Relaxed structures from a DFT study of AlEt3 adsorbed on bare TiN(111), ending in Ti

They can include metastable forms and reference structures, such as a clean host or a free molecule. Learned potentials proposed many of the starting structures, and made any amorphous part.

A slab (AlC6H15N36O12Ti48, net moment 5 μB), relaxed in r2SCAN+rVV10 with the first 48 atoms held:
118
Lattice="10.3475 0 0 -5.1737 8.9612 0 0 0 29" pbc="T T F"
O 1.725 0 5
O 6.898 0 5
O -0.862 1.494 5
O 4.311 1.494 5
O 1.725 2.987 5
O 6.898 2.987 5
O -0.862 4.481 5
O 4.311 4.481 5
O -3.449 5.974 5
O 1.725 5.974 5
O -0.862 7.468 5
O 4.311 7.468 5
Ti 3.449 0 5.95
Ti 8.623 0 5.95
Ti 0.862 1.494 5.95
Ti 6.036 1.494 5.95
Ti -1.725 2.987 5.95
Ti 3.449 2.987 5.95
Ti 0.862 4.481 5.95
Ti 6.036 4.481 5.95
Ti -1.725 5.974 5.95
Ti 3.449 5.974 5.95
Ti -4.311 7.468 5.95
Ti 0.862 7.468 5.95
N 0 0 7.17
N 5.174 0 7.17
N 2.587 1.494 7.17
N 7.761 1.494 7.17
N 0 2.987 7.17
N 5.174 2.987 7.17
N -2.587 4.481 7.17
N 2.587 4.481 7.17
N 0 5.974 7.17
N 5.174 5.974 7.17
N -2.587 7.468 7.17
N 2.587 7.468 7.17
Ti 1.725 0 8.389
Ti 6.898 0 8.389
Ti -0.862 1.494 8.389
Ti 4.311 1.494 8.389
Ti 1.725 2.987 8.389
Ti 6.898 2.987 8.389
Ti -0.862 4.481 8.389
Ti 4.311 4.481 8.389
Ti -3.449 5.974 8.389
Ti 1.725 5.974 8.389
Ti -0.862 7.468 8.389
Ti 4.311 7.468 8.389
N 3.444 0.002 9.633
N 8.62 0.004 9.629
N 0.867 1.501 9.63
N 6.034 1.492 9.635
N -1.723 2.983 9.627
N 3.451 2.993 9.629
N 0.869 4.495 9.629
N 6.043 4.472 9.63
N -1.722 5.974 9.629
N 3.452 5.985 9.627
N -4.307 7.466 9.629
N 0.859 7.477 9.634
Ti 10.342 0.002 10.848
Ti 0.01 3.006 10.848
Ti 5.183 5.959 10.846
Ti 5.149 0 10.877
Ti 2.592 1.507 10.874
Ti 7.758 1.485 10.873
Ti 5.171 2.978 10.873
Ti -2.582 4.472 10.87
Ti 2.592 4.492 10.871
Ti -0.002 5.985 10.875
Ti -2.581 7.457 10.873
Ti 2.586 7.48 10.873
N 1.721 0.004 12.046
N 6.91 0.005 12.102
N -0.86 1.503 12.057
N 4.303 1.49 12.112
N 1.73 3.009 12.077
N 6.895 2.973 12.088
N -0.85 4.497 12.082
N 4.324 4.472 12.081
N 1.721 5.997 12.089
N 6.904 5.961 12.076
N -0.871 7.479 12.113
N 4.314 7.468 12.057
Ti 3.386 0.008 13.245
Ti 0.843 1.507 13.192
Ti 6.046 1.482 13.211
Ti -1.703 2.982 13.202
Ti 3.443 3.003 13.214
Ti 0.878 4.505 13.197
Ti 6.053 4.473 13.194
Ti -1.729 5.974 13.214
Ti 3.473 5.996 13.203
Ti 0.872 7.497 13.213
Ti 6.018 7.472 13.188
Ti 8.7 0.01 13.33
H -0.23 2.586 14.513
H 4.948 6.382 14.516
H 8.396 1.502 14.56
H 3.228 7.467 14.558
C -0.785 1.608 14.974
C 4.392 7.353 14.978
Al 0.544 0.007 15.381
C -1.102 2.131 16.398
H 8.519 2.949 16.366
H 3.4 5.965 16.36
C 4.061 6.835 16.399
H -1.969 8.167 16.766
H -0.197 2.503 16.879
H 4.97 6.546 16.926
H 8.829 1.34 17.023
H 3.559 7.608 16.984
C 1.226 0.005 17.231
H -3.118 6.932 17.229
H 1.602 1.016 17.431
C -2.807 7.96 17.438
H -4.741 8.797 17.967
H -2.418 7.981 18.46

A slab (AlC6H15N36O12Ti48, net moment 0.4 μB), relaxed in r2SCAN+rVV10 with the first 48 atoms held:
118
Lattice="10.3475 0 0 -5.1737 8.9612 0 0 0 29" pbc="T T F"
O 1.725 0 5
O 6.898 0 5
O -0.862 1.494 5
O 4.311 1.494 5
O 1.725 2.987 5
O 6.898 2.987 5
O -0.862 4.481 5
O 4.311 4.481 5
O -3.449 5.974 5
O 1.725 5.974 5
O -0.862 7.468 5
O 4.311 7.468 5
Ti 3.449 0 5.95
Ti 8.623 0 5.95
Ti 0.862 1.494 5.95
Ti 6.036 1.494 5.95
Ti -1.725 2.987 5.95
Ti 3.449 2.987 5.95
Ti 0.862 4.481 5.95
Ti 6.036 4.481 5.95
Ti -1.725 5.974 5.95
Ti 3.449 5.974 5.95
Ti -4.311 7.468 5.95
Ti 0.862 7.468 5.95
N 0 0 7.17
N 5.174 0 7.17
N 2.587 1.494 7.17
N 7.761 1.494 7.17
N 0 2.987 7.17
N 5.174 2.987 7.17
N -2.587 4.481 7.17
N 2.587 4.481 7.17
N 0 5.974 7.17
N 5.174 5.974 7.17
N -2.587 7.468 7.17
N 2.587 7.468 7.17
Ti 1.725 0 8.389
Ti 6.898 0 8.389
Ti -0.862 1.494 8.389
Ti 4.311 1.494 8.389
Ti 1.725 2.987 8.389
Ti 6.898 2.987 8.389
Ti -0.862 4.481 8.389
Ti 4.311 4.481 8.389
Ti -3.449 5.974 8.389
Ti 1.725 5.974 8.389
Ti -0.862 7.468 8.389
Ti 4.311 7.468 8.389
N 8.624 0.008 9.63
N 0.87 1.485 9.63
N 6.04 1.495 9.629
N -1.726 2.992 9.629
N 3.449 2.978 9.629
N 0.859 4.483 9.624
N 6.039 4.492 9.625
N -1.724 5.979 9.626
N 3.441 5.979 9.621
N -4.309 7.473 9.627
N 0.859 7.473 9.63
N -1.718 8.959 9.63
Ti 0.013 2.976 10.843
Ti -2.584 4.486 10.849
Ti 2.571 4.474 10.844
Ti 5.175 0.013 10.881
Ti 2.585 1.481 10.869
Ti 7.751 1.512 10.869
Ti 5.196 2.989 10.86
Ti 0.007 5.973 10.861
Ti 5.159 5.993 10.855
Ti -2.591 7.468 10.861
Ti 2.584 7.481 10.854
Ti 5.166 8.943 10.878
N 4.305 4.485 12.048
N -0.85 1.492 12.076
N 4.342 1.491 12.094
N 1.734 2.968 12.063
N 6.891 3.019 12.072
N -0.854 4.481 12.068
N 1.71 5.996 12.078
N 6.887 5.984 12.082
N -0.869 7.478 12.059
N 4.318 7.472 12.087
N -3.447 8.958 12.087
N 1.7 8.96 12.103
Ti 3.462 2.984 13.138
Ti 3.443 5.985 13.12
Ti 8.646 0.019 13.185
Ti 6.098 1.484 13.225
Ti 8.595 3.023 13.209
Ti 0.872 4.47 13.196
Ti 6.026 4.488 13.2
Ti -4.222 7.486 13.237
Ti 0.852 1.519 13.251
Ti -1.716 5.991 13.305
Ti 0.762 7.441 13.301
Ti -1.686 8.934 13.303
H -0.004 3.07 14.133
H 5.261 0.139 14.19
H 7.733 4.454 14.2
H 0.043 5.817 14.158
C -2.695 7.478 14.677
C 8.305 1.411 14.931
C -1.318 7.46 14.868
C 9.637 0.66 15.017
H 8.486 2.478 15.2
Al 3.081 4.507 15.328
H 0.103 1.316 15.382
H -3.411 7.445 15.518
H 7.538 1.081 15.637
H 4.45 8.737 15.658
H -0.81 7.441 15.828
H 0.59 4.792 17.124
H 1.435 6.325 17.24
C 2.766 4.592 17.271
C 1.439 5.292 17.599
H 2.768 3.573 17.672
H 3.599 5.109 17.759
H 1.243 5.317 18.675

The free adsorbate (AlC6H15), relaxed in r2SCAN+rVV10:
22
AlC6H15
Al -0.037 0.166 -0.394
C 2.302 -0.887 1.116
C 1.371 0.323 0.966
H 3.044 -0.75 1.908
H 1.745 -1.797 1.351
H 2.851 -1.087 0.193
H 1.959 1.228 0.765
H 0.883 0.539 1.927
C -1.205 -2.468 -0.281
C -0.378 -1.578 -1.23
H -0.699 -2.621 0.677
H -2.181 -2.028 -0.059
H -1.394 -3.46 -0.7
H 0.565 -2.086 -1.463
H -0.908 -1.472 -2.182
C -0.917 2.98 0.026
C -1.173 1.714 -0.801
H -1.054 2.797 1.094
H 0.106 3.341 -0.099
H -1.584 3.802 -0.247
H -1.074 1.94 -1.871
H -2.222 1.402 -0.696

A slab (AlC6H15N36O12Ti48), relaxed in rev-vdW-DF2 with the first 48 atoms held:
118
Lattice="10.362 0 0 -5.181 8.9737 0 0 0 29.0406" pbc="T T F"
O 1.727 0 5.007
O 6.908 0 5.007
O -0.863 1.496 5.007
O 4.317 1.496 5.007
O 1.727 2.991 5.007
O 6.908 2.991 5.007
O -0.863 4.487 5.007
O 4.317 4.487 5.007
O -3.454 5.982 5.007
O 1.727 5.982 5.007
O -0.863 7.479 5.007
O 4.317 7.479 5.007
Ti 3.454 0 5.958
Ti 8.635 0 5.958
Ti 0.863 1.496 5.958
Ti 6.045 1.496 5.958
Ti -1.727 2.991 5.958
Ti 3.454 2.991 5.958
Ti 0.863 4.487 5.958
Ti 6.045 4.487 5.958
Ti -1.727 5.982 5.958
Ti 3.454 5.982 5.958
Ti -4.317 7.479 5.958
Ti 0.863 7.479 5.958
N 0 0 7.18
N 5.181 0 7.18
N 2.591 1.496 7.18
N 7.772 1.496 7.18
N 0 2.991 7.18
N 5.181 2.991 7.18
N -2.591 4.487 7.18
N 2.591 4.487 7.18
N 0 5.982 7.18
N 5.181 5.982 7.18
N -2.591 7.479 7.18
N 2.591 7.479 7.18
Ti 1.727 0 8.401
Ti 6.908 0 8.401
Ti -0.863 1.496 8.401
Ti 4.317 1.496 8.401
Ti 1.727 2.991 8.401
Ti 6.908 2.991 8.401
Ti -0.863 4.487 8.401
Ti 4.317 4.487 8.401
Ti -3.454 5.982 8.401
Ti 1.727 5.982 8.401
Ti -0.863 7.479 8.401
Ti 4.317 7.479 8.401
N 3.451 0.003 9.642
N 8.632 0.005 9.636
N 0.867 1.502 9.636
N 6.036 1.5 9.645
N 3.456 3.001 9.644
N 8.632 2.994 9.637
N 0.872 4.501 9.64
N 6.048 4.485 9.646
N -1.727 5.973 9.645
N 3.459 5.99 9.637
N -4.311 7.47 9.639
N 0.865 7.488 9.645
Ti -5.165 8.971 10.841
Ti 5.166 0 10.895
Ti 2.601 1.507 10.873
Ti 7.76 1.506 10.883
Ti -0.005 3.009 10.863
Ti 5.175 2.989 10.888
Ti 2.605 4.513 10.881
Ti 7.772 4.464 10.902
Ti 0 6.003 10.869
Ti 5.179 5.975 10.886
Ti -2.583 7.467 10.878
Ti 2.594 7.481 10.884
N 9.484 1.504 12.013
N 6.91 0.017 12.115
N 4.307 1.498 12.138
N 1.733 3.006 12.092
N 6.928 2.971 12.139
N -0.864 4.484 12.117
N 4.327 4.481 12.125
N -3.437 5.967 12.104
N 1.742 6.023 12.095
N -0.88 7.48 12.125
N 4.327 7.491 12.083
N -3.464 8.969 12.067
Ti 3.38 0.006 13.225
Ti 8.655 0.044 13.228
Ti 0.787 1.505 13.205
Ti 6.041 1.523 13.209
Ti 3.437 2.987 13.216
Ti 0.883 4.509 13.166
Ti 6.042 4.52 13.236
Ti -1.697 5.98 13.213
Ti 6.029 7.419 13.248
Ti 0.896 7.488 13.207
Ti -1.65 2.92 13.346
Ti 3.519 6.011 13.31
H 0.149 3.122 14.112
H 2.581 7.529 14.214
C 5.215 6.133 14.671
C -0.707 1.253 14.887
H 5.87 6.955 15.142
H 9.132 0.292 15.195
H 3.233 5.319 15.254
Al 1.395 0.499 15.441
H 8.501 3.169 15.368
C 4.249 5.637 15.71
C -1.232 2.322 15.843
H 4.554 4.7 16.204
H -0.438 2.879 16.364
H 3.999 6.393 16.476
H 8.423 1.911 16.58
H -2.863 6.99 17.195
C 1.437 0.021 17.366
H -1.675 8.266 17.475
H -4.756 8.648 17.646
C -2.693 7.935 17.735
H 1.603 0.944 17.95
H -2.7 7.704 18.813

A slab (AlC6H15N36O12Ti48, net moment 2.2 μB), relaxed in vdW-DF2 with the first 48 atoms held:
118
Lattice="10.6041 0 0 -5.3021 9.1834 0 0 0 29.7192" pbc="T T F"
O 1.768 0 5.124
O 7.069 0 5.124
O -0.883 1.531 5.124
O 4.418 1.531 5.124
O 1.768 3.061 5.124
O 7.069 3.061 5.124
O -0.883 4.592 5.124
O 4.418 4.592 5.124
O -3.535 6.122 5.124
O 1.768 6.122 5.124
O -0.883 7.653 5.124
O 4.418 7.653 5.124
Ti 3.534 0 6.098
Ti 8.837 0 6.098
Ti 0.883 1.531 6.098
Ti 6.186 1.531 6.098
Ti -1.768 3.061 6.098
Ti 3.534 3.061 6.098
Ti 0.883 4.592 6.098
Ti 6.186 4.592 6.098
Ti -1.768 6.122 6.098
Ti 3.534 6.122 6.098
Ti -4.418 7.653 6.098
Ti 0.883 7.653 6.098
N 0 0 7.348
N 5.302 0 7.348
N 2.651 1.531 7.348
N 7.953 1.531 7.348
N 0 3.061 7.348
N 5.302 3.061 7.348
N -2.651 4.592 7.348
N 2.651 4.592 7.348
N 0 6.122 7.348
N 5.302 6.122 7.348
N -2.651 7.653 7.348
N 2.651 7.653 7.348
Ti 1.768 0 8.597
Ti 7.069 0 8.597
Ti -0.883 1.531 8.597
Ti 4.418 1.531 8.597
Ti 1.768 3.061 8.597
Ti 7.069 3.061 8.597
Ti -0.883 4.592 8.597
Ti 4.418 4.592 8.597
Ti -3.535 6.122 8.597
Ti 1.768 6.122 8.597
Ti -0.883 7.653 8.597
Ti 4.418 7.653 8.597
N 3.531 0.002 9.865
N 8.835 0.003 9.87
N 0.884 1.534 9.866
N 6.185 1.53 9.867
N -1.765 3.056 9.863
N 3.537 3.065 9.859
N 0.889 4.599 9.862
N 6.191 4.588 9.863
N -1.765 6.122 9.858
N 3.537 6.132 9.863
N -4.418 7.653 9.865
N 0.883 7.659 9.866
Ti 10.591 0.001 11.13
Ti 2.656 1.544 11.132
Ti 7.952 1.522 11.145
Ti 0.008 3.071 11.119
Ti 5.3 3.057 11.13
Ti -2.645 4.587 11.128
Ti 2.658 4.597 11.13
Ti -0.002 6.127 11.13
Ti 5.308 6.114 11.117
Ti -2.645 7.64 11.13
Ti 2.651 7.664 11.146
Ti -0.02 9.182 11.134
N 1.763 0.003 12.343
N 7.076 0.003 12.411
N -0.881 1.536 12.396
N 4.409 1.527 12.409
N 7.067 3.048 12.391
N 1.773 3.08 12.388
N -0.873 4.601 12.388
N 4.429 4.588 12.387
N 1.765 6.142 12.39
N 7.075 6.109 12.389
N -0.892 7.662 12.41
N 4.421 7.655 12.396
Ti 0.896 1.527 13.521
Ti 6.173 1.518 13.521
Ti -1.763 3.075 13.521
Ti 3.533 3.076 13.523
Ti 0.905 4.628 13.501
Ti 6.207 4.568 13.498
Ti -1.766 6.12 13.52
Ti 3.539 6.122 13.521
Ti -4.405 7.671 13.517
Ti 0.871 7.678 13.522
Ti 3.471 0.007 13.555
Ti 8.88 0.007 13.637
H -0.279 2.584 14.988
H 5.031 6.597 14.989
H 8.809 1.496 15.104
H 3.514 7.684 15.095
C -0.732 1.665 15.519
C 4.576 7.515 15.516
Al 0.621 0.004 15.781
H -1.731 3.037 16.939
H 3.582 6.137 16.932
C -1.016 2.211 16.959
C 4.279 6.978 16.956
H -1.915 8.327 17.119
H -0.094 2.571 17.416
H 5.201 6.642 17.434
C 1.429 0.02 17.61
H 9.177 1.425 17.597
H 3.841 7.762 17.577
H -3.085 7.141 17.675
H 1.834 1.028 17.769
C -2.737 8.168 17.824
H -4.643 9.069 18.38
H -2.318 8.227 18.834

A slab (AlC6H15N36O12Ti48), relaxed in rev-vdW-DF2 with the first 48 atoms held:
118
Lattice="10.362 0 0 -5.181 8.9737 0 0 0 29.0406" pbc="T T F"
O 1.727 0 5.007
O 6.908 0 5.007
O -0.863 1.496 5.007
O 4.317 1.496 5.007
O 1.727 2.991 5.007
O 6.908 2.991 5.007
O -0.863 4.487 5.007
O 4.317 4.487 5.007
O -3.454 5.982 5.007
O 1.727 5.982 5.007
O -0.863 7.479 5.007
O 4.317 7.479 5.007
Ti 3.454 0 5.958
Ti 8.635 0 5.958
Ti 0.863 1.496 5.958
Ti 6.045 1.496 5.958
Ti -1.727 2.991 5.958
Ti 3.454 2.991 5.958
Ti 0.863 4.487 5.958
Ti 6.045 4.487 5.958
Ti -1.727 5.982 5.958
Ti 3.454 5.982 5.958
Ti -4.317 7.479 5.958
Ti 0.863 7.479 5.958
N 0 0 7.18
N 5.181 0 7.18
N 2.591 1.496 7.18
N 7.772 1.496 7.18
N 0 2.991 7.18
N 5.181 2.991 7.18
N -2.591 4.487 7.18
N 2.591 4.487 7.18
N 0 5.982 7.18
N 5.181 5.982 7.18
N -2.591 7.479 7.18
N 2.591 7.479 7.18
Ti 1.727 0 8.401
Ti 6.908 0 8.401
Ti -0.863 1.496 8.401
Ti 4.317 1.496 8.401
Ti 1.727 2.991 8.401
Ti 6.908 2.991 8.401
Ti -0.863 4.487 8.401
Ti 4.317 4.487 8.401
Ti -3.454 5.982 8.401
Ti 1.727 5.982 8.401
Ti -0.863 7.479 8.401
Ti 4.317 7.479 8.401
N 8.636 0.008 9.643
N 0.871 1.487 9.643
N 6.048 1.497 9.642
N -1.729 2.995 9.642
N 3.454 2.982 9.644
N 0.86 4.489 9.638
N 6.045 4.497 9.639
N -1.727 5.987 9.64
N 3.446 5.988 9.636
N -4.315 7.482 9.64
N 0.861 7.483 9.644
N -1.72 8.972 9.643
Ti 5.183 0.014 10.892
Ti 2.591 1.485 10.884
Ti 7.763 1.51 10.882
Ti 0.01 2.979 10.857
Ti 5.198 2.993 10.874
Ti -2.586 4.491 10.861
Ti 2.576 4.481 10.861
Ti 0.005 5.982 10.869
Ti 5.165 6 10.87
Ti -2.595 7.479 10.873
Ti 2.587 7.492 10.871
Ti 5.177 8.954 10.888
N 1.731 0.001 12.11
N -0.851 1.494 12.093
N 4.347 1.497 12.122
N 1.741 2.971 12.085
N 6.899 3.021 12.091
N -0.863 4.487 12.085
N 4.311 4.492 12.079
N 1.715 6.007 12.102
N 6.894 5.993 12.1
N -0.872 7.487 12.076
N 4.323 7.478 12.112
N 1.702 8.965 12.127
Ti 3.445 5.986 13.146
Ti 8.663 0.025 13.194
Ti 6.107 1.477 13.234
Ti 3.463 2.995 13.164
Ti 8.605 3.021 13.228
Ti 0.861 4.477 13.198
Ti 6.045 4.496 13.208
Ti -4.229 7.506 13.25
Ti 0.847 1.524 13.265
Ti -1.726 5.998 13.312
Ti 0.753 7.445 13.315
Ti -1.686 8.94 13.308
H 5.258 0.139 14.222
H -0.009 3.079 14.16
H 7.74 4.461 14.229
H 0.034 5.82 14.19
C -2.693 7.488 14.706
C -1.315 7.469 14.894
C 9.673 0.647 15.042
C 8.341 1.398 14.962
H 8.516 2.477 15.23
Al 2.844 4.506 15.347
H 0.14 1.316 15.378
H -3.41 7.46 15.557
H 7.564 1.061 15.665
H 4.498 8.745 15.706
H -0.796 7.448 15.857
H 0.358 4.916 17.196
C 2.533 4.606 17.303
H 1.291 6.416 17.303
H 2.489 3.577 17.699
C 1.248 5.373 17.659
H 3.408 5.079 17.781
H 1.072 5.405 18.746

A slab (AlC6H15N36O12Ti48), relaxed in vdW-DF2 with the first 48 atoms held:
118
Lattice="10.6041 0 0 -5.3021 9.1834 0 0 0 29.7192" pbc="T T F"
O 1.768 0 5.124
O 7.069 0 5.124
O -0.883 1.531 5.124
O 4.418 1.531 5.124
O 1.768 3.061 5.124
O 7.069 3.061 5.124
O -0.883 4.592 5.124
O 4.418 4.592 5.124
O -3.535 6.122 5.124
O 1.768 6.122 5.124
O -0.883 7.653 5.124
O 4.418 7.653 5.124
Ti 3.534 0 6.098
Ti 8.837 0 6.098
Ti 0.883 1.531 6.098
Ti 6.186 1.531 6.098
Ti -1.768 3.061 6.098
Ti 3.534 3.061 6.098
Ti 0.883 4.592 6.098
Ti 6.186 4.592 6.098
Ti -1.768 6.122 6.098
Ti 3.534 6.122 6.098
Ti -4.418 7.653 6.098
Ti 0.883 7.653 6.098
N 0 0 7.348
N 5.302 0 7.348
N 2.651 1.531 7.348
N 7.953 1.531 7.348
N 0 3.061 7.348
N 5.302 3.061 7.348
N -2.651 4.592 7.348
N 2.651 4.592 7.348
N 0 6.122 7.348
N 5.302 6.122 7.348
N -2.651 7.653 7.348
N 2.651 7.653 7.348
Ti 1.768 0 8.597
Ti 7.069 0 8.597
Ti -0.883 1.531 8.597
Ti 4.418 1.531 8.597
Ti 1.768 3.061 8.597
Ti 7.069 3.061 8.597
Ti -0.883 4.592 8.597
Ti 4.418 4.592 8.597
Ti -3.535 6.122 8.597
Ti 1.768 6.122 8.597
Ti -0.883 7.653 8.597
Ti 4.418 7.653 8.597
N 8.838 0.01 9.863
N 0.892 1.523 9.867
N 6.188 1.532 9.865
N 3.534 3.05 9.867
N -1.768 3.067 9.867
N 0.879 4.592 9.861
N 6.189 4.6 9.861
N -1.768 6.127 9.864
N 3.528 6.125 9.855
N -4.415 7.657 9.863
N 0.878 7.656 9.864
N -1.762 9.18 9.869
Ti 5.29 0.019 11.148
Ti 2.649 1.513 11.142
Ti 7.941 1.547 11.14
Ti 0.016 3.044 11.108
Ti 5.327 3.064 11.121
Ti -2.645 4.598 11.119
Ti 2.631 4.589 11.118
Ti -0.002 6.113 11.123
Ti 5.286 6.139 11.116
Ti -2.649 7.652 11.127
Ti 2.648 7.666 11.109
Ti 5.294 9.167 11.139
N 7.053 0.002 12.391
N -0.872 1.529 12.379
N 4.444 1.52 12.414
N 1.778 3.041 12.371
N 7.057 3.09 12.377
N -0.884 4.6 12.375
N 4.41 4.597 12.353
N 1.768 6.135 12.365
N 7.055 6.132 12.38
N -0.882 7.661 12.378
N 4.411 7.655 12.378
N -3.536 9.179 12.389
Ti 8.871 0.025 13.507
Ti 6.241 1.501 13.541
Ti 3.546 3.056 13.457
Ti 8.806 3.106 13.533
Ti 0.886 4.589 13.523
Ti 6.176 4.597 13.514
Ti 3.535 6.127 13.45
Ti -4.35 7.669 13.53
Ti 0.875 1.563 13.579
Ti 0.864 7.614 13.56
Ti -1.783 6.174 13.668
Ti -1.746 9.118 13.662
H 5.403 0.087 14.496
H -0.009 3.146 14.451
H 7.913 4.573 14.521
H 0.045 6.009 14.463
C -2.903 7.666 15.083
C 8.488 1.426 15.318
C -1.546 7.657 15.31
C 9.811 0.654 15.423
H 8.66 2.49 15.582
Al 3.002 4.525 15.672
H 0.036 1.295 15.764
H -3.655 7.641 15.894
H 7.696 1.087 15.99
H 4.486 8.958 16.066
H -1.02 7.637 16.258
H 0.503 4.619 17.623
C 2.705 4.715 17.639
H 1.137 6.26 17.577
C 1.3 5.266 18.004
H 3.481 5.372 18.049
H 2.857 3.736 18.11
H 1.166 5.347 19.087

A slab (N36O12Ti48, net moment 7.4 μB), relaxed in rev-vdW-DF2 with the first 48 atoms held:
96
Lattice="10.362 0 0 -5.181 8.9737 0 0 0 29.0406" pbc="T T F"
O 1.727 0 5.007
O 6.908 0 5.007
O -0.863 1.496 5.007
O 4.317 1.496 5.007
O 1.727 2.991 5.007
O 6.908 2.991 5.007
O -0.863 4.487 5.007
O 4.317 4.487 5.007
O -3.454 5.982 5.007
O 1.727 5.982 5.007
O -0.863 7.479 5.007
O 4.317 7.479 5.007
Ti 3.454 0 5.958
Ti 8.635 0 5.958
Ti 0.863 1.496 5.958
Ti 6.045 1.496 5.958
Ti -1.727 2.991 5.958
Ti 3.454 2.991 5.958
Ti 0.863 4.487 5.958
Ti 6.045 4.487 5.958
Ti -1.727 5.982 5.958
Ti 3.454 5.982 5.958
Ti -4.317 7.479 5.958
Ti 0.863 7.479 5.958
N 0 0 7.18
N 5.181 0 7.18
N 2.591 1.496 7.18
N 7.772 1.496 7.18
N 0 2.991 7.18
N 5.181 2.991 7.18
N -2.591 4.487 7.18
N 2.591 4.487 7.18
N 0 5.982 7.18
N 5.181 5.982 7.18
N -2.591 7.479 7.18
N 2.591 7.479 7.18
Ti 1.727 0 8.401
Ti 6.908 0 8.401
Ti -0.863 1.496 8.401
Ti 4.317 1.496 8.401
Ti 1.727 2.991 8.401
Ti 6.908 2.991 8.401
Ti -0.863 4.487 8.401
Ti 4.317 4.487 8.401
Ti -3.454 5.982 8.401
Ti 1.727 5.982 8.401
Ti -0.863 7.479 8.401
Ti 4.317 7.479 8.401
N 3.456 0.003 9.64
N 8.637 0.003 9.641
N 0.865 1.499 9.641
N 6.046 1.499 9.641
N -1.725 2.995 9.641
N 3.456 2.994 9.641
N 0.865 4.49 9.641
N 6.046 4.49 9.641
N -1.725 5.986 9.641
N 3.456 5.986 9.641
N -4.316 7.481 9.641
N 0.865 7.481 9.64
Ti 0 0.001 10.881
Ti 5.182 0.001 10.88
Ti 2.591 1.496 10.88
Ti 7.772 1.497 10.88
Ti 0.001 2.992 10.881
Ti 5.182 2.993 10.881
Ti -2.59 4.489 10.88
Ti 2.591 4.487 10.881
Ti 0.001 5.983 10.881
Ti 5.182 5.984 10.88
Ti -2.59 7.48 10.88
Ti 2.591 7.479 10.88
N 1.729 0.004 12.111
N 6.91 0.004 12.111
N -0.861 1.5 12.112
N 4.32 1.5 12.11
N 1.73 2.995 12.111
N 6.911 2.996 12.111
N -0.861 4.491 12.111
N 4.32 4.491 12.111
N -3.451 5.987 12.111
N 1.73 5.987 12.111
N -0.861 7.483 12.111
N 4.32 7.482 12.112
Ti 3.459 0.009 13.218
Ti 8.639 0.009 13.218
Ti 0.869 1.504 13.218
Ti 6.049 1.504 13.218
Ti -1.722 3 13.218
Ti 3.459 3 13.218
Ti 0.869 4.496 13.218
Ti 6.049 4.495 13.218
Ti -1.722 5.991 13.218
Ti 3.459 5.991 13.218
Ti -4.312 7.487 13.218
Ti 0.868 7.487 13.218
